Relaxed structures: Ru(0001) on Al2SiO5(101) (andalusite structure)

The metal film is strained to fit the substrate, and the learned potential PET-MAD placed it. DFT then relaxed the substrate's upper half and the film's two nearest planes, with the rest of the film rigid.

The substrate's slab alone (16 Al, 40 O and 8 Si atoms), relaxed in r2SCAN+rVV10:
64
Lattice="0 7.8791 0 -9.5476 0 0 0 0 27.9187" pbc="T T F"
O -7.305 1.103 5.501
O -2.531 2.836 5.5
O -4.543 0.967 5.743
O -9.317 2.972 5.743
Al -6.015 0.348 6.413
Si -3.377 1.837 6.405
Si -8.151 2.102 6.405
Al -1.241 3.59 6.412
O -2.306 0.673 6.986
O -7.08 3.266 6.986
O -2.129 5.022 7.153
O -6.903 6.795 7.153
Al -7.286 5.05 7.293
Al -2.513 6.768 7.293
O -8.707 1.139 7.701
O -3.933 2.8 7.701
O -8.966 5.073 7.666
O -4.192 6.745 7.666
O -6.07 1.129 8.038
O -1.296 2.809 8.037
Al -0.879 1.085 8.238
Al -5.653 2.854 8.237
O -5.854 4.717 8.269
O -1.081 7.101 8.269
Al -7.319 0.048 8.715
Al -2.545 3.891 8.714
Si -4.902 5.906 8.825
Si -0.128 5.912 8.825
O -3.765 5.032 9.601
O -8.539 6.787 9.601
O -1.005 4.984 9.797
O -5.779 6.835 9.797
O -0.839 1.034 10.058
O -5.613 2.905 10.058
O -7.657 1.057 10.276
O -2.884 2.881 10.275
Si -6.511 1.969 11.016
Si -1.737 1.969 11.016
Al -4.069 4.01 11.166
Al -8.842 7.807 11.167
O -5.556 0.79 11.596
O -0.783 3.148 11.596
Al -0.968 5.017 11.636
Al -5.742 6.8 11.636
O -5.322 5.077 11.841
O -0.548 6.739 11.84
O -2.454 1.123 12.16
O -7.228 2.814 12.16
O -2.687 5.092 12.177
O -7.461 6.725 12.177
Al -4.121 1.123 12.566
Al -8.896 2.815 12.566
O -9.267 1.071 12.727
O -4.493 2.867 12.727
O -9.099 4.597 12.885
O -4.325 7.22 12.885
Al -5.369 4.298 13.468
Si -8.02 5.753 13.466
Si -3.245 6.063 13.467
Al -0.595 7.519 13.468
O -6.858 4.879 14.127
O -2.083 6.937 14.127
O -4.089 5.066 14.378
O -8.862 6.75 14.376

The strained film alone (48 Ru atoms), relaxed in r2SCAN+rVV10:
48
Lattice="0 7.8791 0 -9.5476 0 0 0 0 27.9187" pbc="T T F"
Ru -4.855 0.496 16.482
Ru -0.081 0.496 16.482
Ru -7.242 1.809 16.482
Ru -2.468 1.809 16.482
Ru -4.855 3.122 16.482
Ru -0.081 3.122 16.482
Ru -7.242 4.435 16.482
Ru -2.468 4.435 16.482
Ru -4.855 5.748 16.482
Ru -0.081 5.748 16.482
Ru -7.242 7.062 16.482
Ru -2.468 7.062 16.482
Ru -8.07 0.496 18.542
Ru -3.296 0.496 18.542
Ru -5.683 1.809 18.542
Ru -0.909 1.809 18.542
Ru -8.07 3.122 18.542
Ru -3.296 3.122 18.542
Ru -5.683 4.435 18.542
Ru -0.909 4.435 18.542
Ru -8.07 5.748 18.542
Ru -3.296 5.748 18.542
Ru -5.683 7.061 18.542
Ru -0.909 7.061 18.542
Ru -4.86 0.496 20.667
Ru -0.086 0.496 20.667
Ru -7.247 1.81 20.667
Ru -2.473 1.81 20.667
Ru -4.86 3.123 20.667
Ru -0.086 3.123 20.667
Ru -7.247 4.436 20.667
Ru -2.473 4.436 20.667
Ru -4.86 5.749 20.667
Ru -0.086 5.749 20.667
Ru -7.247 7.062 20.667
Ru -2.473 7.062 20.667
Ru -8.042 0.496 22.795
Ru -3.268 0.496 22.795
Ru -5.655 1.81 22.795
Ru -0.881 1.81 22.795
Ru -8.042 3.123 22.795
Ru -3.268 3.123 22.795
Ru -5.655 4.436 22.795
Ru -0.881 4.436 22.795
Ru -8.042 5.749 22.795
Ru -3.268 5.749 22.795
Ru -5.655 7.062 22.795
Ru -0.881 7.062 22.795
